Relaxed structures: amorphous Si60Ba40 oxynitride with 36% N

A learned potential made each cell by melting and quenching, and DFT then relaxed it at 0 K.

A cell of the glass, with its volume free (Ba17N20O37Si25), relaxed in r2SCAN+rVV10:
99
Lattice="11.7068 0 0 0 11.7068 0 0 0 11.7068" pbc="T T T"
O 5.329 4.955 0.132
Si 2.073 2.046 0.318
Si 3.752 4.379 0.433
Ba 6.05 7.913 0.36
N 3.845 2.614 0.525
N 1.679 0.382 0.858
Si 0.189 11.068 1.036
O 6.602 2.606 1.26
N 1.102 3.084 1.26
N 3.726 10.017 1.353
Si 5.255 10.687 1.439
Ba 8.097 4.916 1.541
Ba 8.091 0.327 1.636
Si 5.08 2.157 1.666
N 10.551 11.621 1.797
N 3.222 4.88 1.998
Si 2.502 11.014 2.001
O 1.095 10.056 2.068
N 5.163 0.513 2.179
O 6.46 9.852 2.183
Si 1.513 4.35 2.269
N 0.406 5.567 2.402
Ba 2.244 7.693 2.366
O 6.342 6.497 2.621
Ba 9.549 9.266 3.219
N 4.504 2.582 3.289
Ba 0.164 1.534 3.383
O 9.526 5.981 3.386
N 2.666 0.125 3.504
Si 3.666 4.056 3.462
Si 4.183 0.863 3.635
Si 11.126 6.093 3.634
O 2.045 3.747 3.853
O 11.461 7.833 3.909
Si 5.525 6.564 4.003
N 4.423 7.842 4.208
O 8.206 11.498 4.217
N 4.487 5.097 4.468
Ba 6.135 9.891 4.801
O 4.897 0.474 5.031
N 11.554 5.807 5.279
Si 9.135 0.072 5.539
O 9.536 1.656 5.496
Ba 6.679 2.172 5.485
N 6.436 6.308 5.534
Si 0.323 7.454 5.482
N 1.897 7.962 5.574
Si 3.563 7.92 5.683
O 8.613 8.573 5.683
N 10.379 10.685 5.866
Si 5.059 5.488 6.021
Ba 2.042 10.804 6.109
Ba 9.027 5.912 6.182
Ba 1.84 4.763 6.475
O 4.125 9.19 6.561
Si 9.76 9.278 6.619
O 3.977 6.561 6.733
N 11.073 8.139 6.839
O 8.029 11.596 6.867
O 5.049 4.185 6.959
O 5.925 2.003 7.869
O 3.209 2.643 7.939
Ba 6.26 8.139 7.872
O 1.357 0.805 7.99
Ba 10.413 1.895 7.959
Si 4.753 3.044 8.095
N 8.973 9.434 8.237
O 0.744 3.382 8.274
O 0.883 6.423 8.345
Si 0.048 7.786 8.363
Si 8.206 10.982 8.426
O 9.316 4.264 8.486
Si 1.779 2.211 8.734
O 8.515 6.739 8.926
O 6.696 10.63 8.977
O 1.043 9 9.072
O 8.816 0.41 9.375
O 4.93 3.784 9.538
Ba 3.067 7.214 9.525
Si 8.758 5.215 9.648
Si 9.072 8.233 9.565
O 5.529 6.469 9.66
O 4.645 0.303 9.814
N 10.725 7.919 9.788
O 4.701 9.261 9.953
O 7.285 4.579 10.139
Si 5.456 10.67 10.067
Ba 2.344 11.13 10.075
Si 5.725 5.014 10.237
Ba 6.761 1.799 10.253
N 1.772 2.069 10.382
Si 0.275 8.724 10.634
Ba 0.336 4.75 10.652
O 8.148 8.579 10.807
O 2.876 5.112 11.026
O 9.516 5.286 11.057
O 11.686 10.179 11.319
O 1.275 7.814 11.46
O 6.054 10.855 11.629

A cell of the glass, with its volume free (Ba17N22O38Si27), relaxed in r2SCAN+rVV10:
104
Lattice="11.6874 0 0 0 11.6874 0 0 0 11.6874" pbc="T T T"
N 7.381 3.348 0.185
Ba 9.492 5.164 0.235
N 11.681 9.176 0.319
Si 1.369 1.718 0.376
Si 10.003 8.823 0.574
N 0.157 0.491 0.676
O 0.76 3.21 0.846
O 4.533 8.813 0.793
O 2.426 10.363 0.786
O 4.982 11.35 0.795
Ba 7.819 0.516 0.945
Si 2.889 8.674 0.886
N 2.858 1.359 1.056
Si 0.704 10.563 1.095
O 9.714 7.432 1.328
O 9.33 9.937 1.546
Si 3.503 11.616 1.57
N 5.502 4.35 1.666
Si 6.991 3.377 1.842
Ba 7.048 7.963 1.961
Ba 3.369 5.881 2.108
O 2.424 8.259 2.36
Si 11.262 0.464 2.489
Si 0.403 3.493 2.472
O 10.856 4.535 2.548
O 7.739 4.865 2.608
N 0.421 10.674 2.736
N 6.941 2.125 2.925
O 0.07 1.955 3.029
Ba 0.002 7.559 2.957
N 9.714 0.3 3.129
Si 6.131 5.176 3.137
O 3.703 11.283 3.114
N 1.788 4.042 3.235
O 7.458 10.38 3.218
Si 9.064 10.44 3.153
N 5.446 6.622 3.445
Ba 3.682 2.184 3.922
O 9.643 9.236 4.158
O 6.1 4.165 4.457
Si 6.909 2.616 4.591
Ba 9.4 5.074 4.731
Si 1.645 4.534 4.819
O 1.458 6.19 4.758
Ba 1.884 10.144 4.859
Ba 5.703 10.736 5.095
O 8.384 2.938 5.216
N 5.868 1.718 5.578
O 0.191 4.055 5.556
O 1.87 0.932 5.677
Ba 10.448 1.291 5.651
N 11.2 7.699 5.707
Si 10.153 9.026 5.75
N 2.91 4.139 5.814
Ba 4.912 6.115 6.045
Si 1.02 7.075 6.122
O 10.81 10.378 6.301
O 2.282 8 6.413
O 6.105 8.334 6.496
O 8.819 8.519 6.671
O 3.439 10.924 6.984
Si 2.677 0.652 7.054
Si 5.55 2.143 7.211
Si 0.165 4.409 7.187
Si 2.897 3.497 7.345
O 0.837 5.929 7.343
O 7.211 10.472 7.29
Si 7.312 8.846 7.392
N 3.718 1.985 7.499
O 8.921 0.757 7.595
O 10.322 4.509 7.575
N 5.852 3.763 7.703
N 1.239 3.358 8.022
Si 7.595 0.091 8.263
O 1.513 0.652 8.309
N 6.31 1.155 8.372
O 3.465 4.567 8.501
Ba 10.212 7.081 8.517
Ba 3.545 8.671 8.55
Ba 8.405 3.136 8.707
N 5.477 6.334 8.84
Si 5.114 4.706 8.862
Si 0.834 1.996 9.003
Ba 10.76 10.959 8.966
N 7.352 8.342 9.081
O 10.977 1.862 9.271
O 8.258 5.751 9.314
O 0.652 8.738 9.343
Si 6.913 6.632 9.688
N 8.097 11.115 9.765
O 4.582 10.317 10.146
Ba 4.456 1.324 10.188
Si 7.825 9.554 10.204
O 1.677 2.124 10.449
O 5.054 4.156 10.51
Ba 1.904 4.994 10.476
O 11.597 6.638 10.805
Si 0.753 8.06 10.801
O 9.245 8.898 10.821
N 2.344 7.723 11.32
N 6.725 6.25 11.395
O 6.794 9.6 11.546
Si 5.203 9.99 11.546
Si 6.169 4.669 11.683

A cell of the glass, with its volume free (Ba17N20O35Si24), relaxed in r2SCAN+rVV10:
96
Lattice="11.6534 0 0 0 11.6534 0 0 0 11.6534" pbc="T T T"
N 7.42 3.719 0.236
O 4.776 8.212 0.351
Si 8.86 10.582 0.54
O 10.417 11.08 0.451
Si 8.926 3.493 0.812
O 7.802 0.168 0.92
Ba 4.999 3.672 1.018
Ba 2.445 7.177 0.982
O 9.601 4.852 1.398
Si 11.229 5.235 1.422
O 8.726 9.4 1.658
O 8.96 2.31 1.94
N 0.441 3.922 2.053
Ba 6.58 7.71 2.092
Ba 4.445 11.337 2.07
Si 7.825 1.121 2.274
N 11.264 6.692 2.273
O 6.292 1.625 2.441
O 2.47 9.434 2.524
O 2.827 5.052 2.744
Ba 11.244 9.659 2.691
O 5.451 5.454 2.873
Si 1.455 4.253 3.357
O 8.458 0.432 3.567
Si 4.067 5.652 3.719
Si 10.91 6.144 3.888
N 3.801 7.349 3.893
Si 2.76 8.73 3.969
Ba 10.401 2.467 4.227
N 1.785 2.945 4.293
O 9.728 5.115 4.316
O 0.703 5.39 4.385
N 3.558 0.637 4.537
O 1.317 8.381 4.618
O 10.549 7.545 4.687
N 6.475 8.148 4.735
O 0.81 0.511 4.916
Si 2.175 1.506 4.985
Ba 7.109 5.645 5.016
Ba 5.986 2.069 5.099
O 4.157 4.871 5.099
Si 4.883 8.118 5.149
N 3.811 9.525 5.075
Ba 8.168 10.168 5.213
N 10.986 9.985 5.467
Si 11.614 8.443 5.572
Si 4.213 11.111 5.594
O 5.815 11.236 5.659
O 8.495 2.317 6.074
Si 0.03 11.337 6.155
O 10.459 0.749 6.511
O 4.464 7.415 6.649
O 2.261 1.814 6.67
Ba 2.145 4.704 6.664
O 6.254 3.838 6.794
N 0.311 7.657 7.02
Si 9.038 1.289 7.194
O 3.648 11.276 7.186
O 6.817 6.585 7.536
Ba 8.739 4.535 7.648
N 0.97 11.162 7.576
O 8.176 11.623 7.623
Si 2.323 0.501 7.679
Si 5.262 6.689 7.967
Ba 2.63 8.711 8.13
Si 5.573 3.873 8.242
O 9.649 8.874 8.196
N 4.421 5.165 8.347
Si 10.963 7.996 8.275
O 4.814 2.373 8.548
Ba 7.144 9.244 8.536
O 9.394 2.034 8.6
O 11.392 4.698 9.063
O 2.599 1.038 9.217
N 4.987 7.76 9.267
N 6.706 4.02 9.424
Ba 10.467 11.234 9.364
N 2.139 6.16 9.46
Si 3.768 2.092 9.817
Si 3.41 5.12 9.791
N 11.458 7.565 9.782
Si 0.562 6.037 9.874
Ba 7.151 1.505 10.089
N 8.993 5.299 10.119
N 3.042 3.539 10.3
Si 10.386 4.506 10.404
Si 7.388 4.953 10.645
O 8.375 10.109 10.707
Si 5.276 7.153 10.834
O 4.462 1.351 11.099
O 4.197 5.829 11.099
N 6.792 6.48 11.196
O 10.106 3.071 11.254
N 11.613 5.33 11.379
Ba 9.393 7.492 11.47
Ba 1.006 2.468 11.637

A cell of the glass, with its volume free (Ba16N20O36Si25), relaxed in r2SCAN+rVV10:
97
Lattice="11.4912 0 0 0 11.4912 0 0 0 11.4912" pbc="T T T"
N 10.188 5.708 0.2
Si 10.391 7.504 0.22
N 8.642 1.873 0.283
Ba 4.875 2.269 0.387
O 6.035 6.674 0.491
N 3.296 7.214 0.527
Si 1.675 6.753 0.71
N 0.446 7.998 0.815
O 9.081 8.191 0.872
O 4.336 4.68 1.01
O 5.965 10.805 1.002
Si 4.572 6.28 1.106
Si 8.093 2.816 1.484
O 11.384 3.651 1.607
Si 10.232 4.815 1.623
Ba 8.648 10.78 1.606
N 8.735 4.226 2.067
N 2.249 2.372 2.215
O 1.639 6.044 2.299
N 6.77 2.403 2.352
Ba 7.628 6.661 2.576
Si 5.464 10.746 2.588
Si 0.787 2.921 2.838
O 4.786 6.582 2.776
N 4.542 0.768 2.914
O 10.603 5.819 2.95
N 4.657 9.343 2.974
Ba 1.134 8.852 3.228
Si 2.851 1.138 3.268
O 11.189 1.741 3.326
N 1.762 11.327 3.3
O 10.555 10.662 3.425
Si 6.13 1.384 3.495
Si 0.664 5.585 3.546
Ba 4.008 4.152 3.6
N 6.765 11.286 3.673
Si 0.212 0.243 3.819
Si 4.652 7.91 3.771
N 0.829 4.034 4.094
Ba 9.376 3.45 4.699
O 5.963 7.619 4.746
O 3.265 7.763 4.659
O 3.017 1.8 4.781
O 0.931 6.641 4.796
O 6.014 2.272 4.911
N 6.683 4.956 5.365
Ba 8.405 9.858 5.364
O 0.245 0.411 5.499
O 8.307 7.21 5.631
O 3.119 5.33 5.721
Si 2.409 6.746 5.672
Si 6.811 6.59 5.792
Ba 4.385 11.286 5.855
Si 6.29 3.48 6.033
O 10.935 9.416 6.031
Ba 1.907 3.215 6.466
Si 0.33 10.638 6.528
O 10.321 4.702 6.628
O 1.892 10.164 6.829
O 7.54 2.785 6.924
O 4.96 3.437 6.986
Ba 10.696 7.173 7.117
N 1.988 7.374 7.161
O 6.166 7.036 7.288
O 4.185 8.964 7.291
O 6.659 9.749 7.262
O 10.906 2.469 7.688
Si 2.557 8.855 7.683
Si 5.706 8.559 7.807
O 11.135 11.25 7.909
Si 10.315 3.971 8.031
N 4.574 0.985 8.321
O 1.641 1.246 8.396
Si 4.894 2.715 8.501
Si 0.009 1.217 8.6
Si 7.704 2.868 8.592
O 8.865 4.033 8.797
O 8.465 1.485 9.057
O 11.303 4.737 9.072
Si 3.132 1.323 9.191
N 3.412 3.079 9.299
Ba 3.432 5.973 9.332
O 2.372 9.075 9.256
N 6.281 3.181 9.372
O 5.735 8.465 9.423
Ba 6.673 11.06 9.599
N 10.531 7.4 9.918
Ba 7.599 6.455 10.068
N 11.018 1.358 10.167
Si 11.286 5.87 10.296
Ba 0.266 10.021 10.388
Si 9.375 1.116 10.463
O 2.94 0.583 10.62
O 9.12 10.992 10.585
N 1.351 5.696 10.897
Ba 1.44 2.988 11.168
Ba 3.97 9.544 11.332

A cell of the glass, with its volume free (Ba17N20O37Si25), relaxed in r2SCAN+rVV10:
99
Lattice="11.5402 0 0 0 11.5402 0 0 0 11.5402" pbc="T T T"
O 1.575 8.353 0.321
Si 5.309 0.892 0.395
N 6.587 1.943 0.446
Si 7.191 3.465 0.407
Ba 1.288 1.014 0.693
N 2.375 3.947 1.131
Ba 6.968 8.435 1.093
O 3.98 1.637 1.167
O 5.578 11.057 1.226
N 10.068 2.145 1.316
N 5.362 6.278 1.343
Ba 11.295 4.575 1.37
Ba 8.053 0.187 1.925
O 7.303 4.312 1.859
Ba 2.751 6.79 1.925
Si 3.449 3.021 2.043
N 10.425 8.804 2.322
Si 5.911 5.089 2.401
O 4.808 3.855 2.498
N 11.267 0.237 2.848
Si 10.544 1.797 2.878
Si 10.8 10.233 3.186
N 2.797 2.413 3.464
N 11.51 3.012 3.524
N 0.381 6.508 3.482
Ba 4.395 0.193 3.564
Si 11.088 7.967 3.687
O 7.482 8.628 3.702
O 9.188 1.773 3.888
O 6.215 5.606 3.897
O 6.645 1.191 4.057
Ba 8.818 5.236 4.171
O 0.421 9.434 4.173
O 9.423 10.446 4.173
Si 1.454 3.025 4.303
O 2.851 6.989 4.672
Si 8.572 9.141 4.82
Si 1.375 6.228 4.909
Si 7.868 1.738 4.964
N 9.872 7.93 4.973
Ba 4.842 3.495 5.195
N 1.667 4.54 5.19
Ba 5.578 7.823 5.316
O 7.636 3.316 5.402
O 4.578 10.174 5.571
Ba 10.88 0.494 5.748
O 1.435 2.223 5.858
O 4.291 1.203 6.088
Ba 2.248 9.187 6.177
N 8.38 0.895 6.347
N 0.652 6.95 6.289
N 7.816 9.544 6.28
Si 10.54 7.235 6.444
Si 1.698 3.676 6.717
O 9.454 6.059 6.738
Si 4.673 11.333 6.753
Si 7.711 11.059 7.095
O 3.204 3.841 7.351
Ba 9.21 3.562 7.483
O 0.415 10.52 7.467
N 6.135 11.431 7.723
O 10.42 8.315 7.809
N 0.532 3.8 7.912
O 4.856 7.584 7.945
N 3.721 10.844 8.115
Ba 2.359 6.251 8.443
Ba 7.899 7.703 8.498
Si 11.374 9.463 8.499
O 8.524 10.79 8.549
Ba 1.853 1.026 8.646
O 7.821 5.087 8.924
Ba 5.166 3.042 9.07
Si 5.126 10.961 9.062
O 1.037 8.626 9.269
Si 4.884 8.149 9.446
Si 0.096 3.951 9.524
O 10.366 5.043 9.649
O 5.717 9.538 9.693
O 10.656 10.224 9.767
Si 9.125 10.846 10.032
O 3.418 8.354 10.076
Si 8.788 5.072 10.228
O 4.999 0.506 10.322
N 11.229 2.529 10.323
O 2.912 2.731 10.253
O 1.219 4.814 10.426
O 5.77 7.126 10.398
Si 2.056 9.142 10.548
N 3.789 5.324 10.563
O 2.046 10.725 10.646
O 9.178 0.795 10.661
Si 2.675 4.146 11.009
N 8.672 3.563 11.063
O 6.232 4.49 11.055
O 8.677 6.406 11.138
O 8.504 9.812 11.089
Si 9.815 2.245 11.204
Si 5.225 5.784 11.261
Ba 10.595 8.072 11.461

A cell of the glass, with its volume free (Ba18N22O37Si26), relaxed in r2SCAN+rVV10:
103
Lattice="11.6824 0 0 0 11.6824 0 0 0 11.6824" pbc="T T T"
Ba 4.234 8.481 0.16
Si 2.719 4.519 0.326
N 10.836 10.845 0.437
N 1.041 4.022 0.687
Si 0.645 11.647 0.737
Ba 3.57 1.274 0.828
O 6.095 1.938 0.839
Ba 6.433 4.726 0.984
N 8.994 8.836 1.089
Si 7.526 8.037 1.271
Si 1.497 9.102 1.547
O 0.373 1.469 1.6
N 3.828 4.357 1.568
Si 10.315 9.754 1.643
N 1.754 10.806 1.673
O 8.244 2.708 2.029
O 6.375 9.134 2.011
Si 0.627 3.055 2.146
Ba 10.077 6.151 2.051
N 7.485 0.006 2.169
Si 6.949 1.644 2.152
N 2.727 8.139 2.187
O 7.574 6.769 2.313
N 11.58 8.701 2.295
N 10.836 3.508 2.83
Si 6.593 10.421 2.98
O 10.045 10.696 2.964
Si 3.186 4.307 3.107
Si 9.385 2.812 3.322
N 1.932 3.14 3.284
Si 8.756 11.529 3.441
N 6.19 1.822 3.681
O 2.677 5.745 3.734
Si 2.816 7.426 3.675
N 5.141 10.846 3.838
N 9.308 1.289 4.026
Si 11.537 8.415 4.02
Ba 0.321 0.4 4.144
O 7.84 10.208 4.064
O 4.45 4.028 4.218
O 8.706 4.11 4.156
O 10.345 7.335 4.357
N 4.205 7.998 4.549
N 1.397 7.78 4.635
Si 5.591 0.581 4.813
Si 5.53 2.958 4.798
Ba 6.956 7.421 4.764
Si 4.13 9.674 4.751
O 2.599 10.295 4.833
Ba 0.013 5.169 5.215
N 11.547 9.723 5.152
Si 1.448 9.276 5.564
N 4.789 1.749 5.747
O 6.629 3.779 5.723
Si 8.271 4.247 5.74
O 6.624 11.576 5.927
Ba 2.491 2.723 5.979
O 8.263 5.776 6.229
O 0.059 2.22 6.325
O 4.704 9.863 6.31
N 9.193 3.284 6.746
Ba 9.763 8.575 6.833
O 7.211 9.158 6.905
Si 6.146 10.321 6.914
O 9.585 0.511 6.959
Si 10.316 2.068 7.099
O 1.886 9.12 7.079
Ba 3.651 7.412 7.34
O 2.066 4.925 7.593
O 11.303 6.103 7.586
Ba 7.189 1.677 7.679
O 3.168 0.479 8.347
O 5.768 11.049 8.351
Si 0.946 5.776 8.476
Si 9.943 0.177 8.584
O 10.792 10.485 8.644
N 10.537 1.795 8.83
Ba 9.29 4.98 8.848
Si 4.557 0.323 9.141
Ba 4.765 4.354 9.068
Ba 1.436 2.251 9.228
O 5.429 7.118 9.208
N 1.541 7.131 9.263
O 8.267 7.368 9.295
Ba 1.666 10.22 9.321
O 5.279 1.763 9.355
O 8.599 0.034 9.511
O 0.387 4.643 9.664
Si 6.858 6.897 9.999
O 6.918 5.209 10.157
Ba 10.304 8.65 10.417
O 4.403 11.151 10.544
O 3.193 3.576 10.768
Si 1.459 7.134 10.937
O 1.228 0.615 11.035
Ba 6.977 10.662 10.984
Si 11.614 4.747 11.262
O 10.096 4.294 11.426
Ba 9.76 1.672 11.535
O 2.646 6.092 11.493
O 0.008 6.393 11.479
N 6.728 7.615 11.546
N 1.449 8.678 11.536
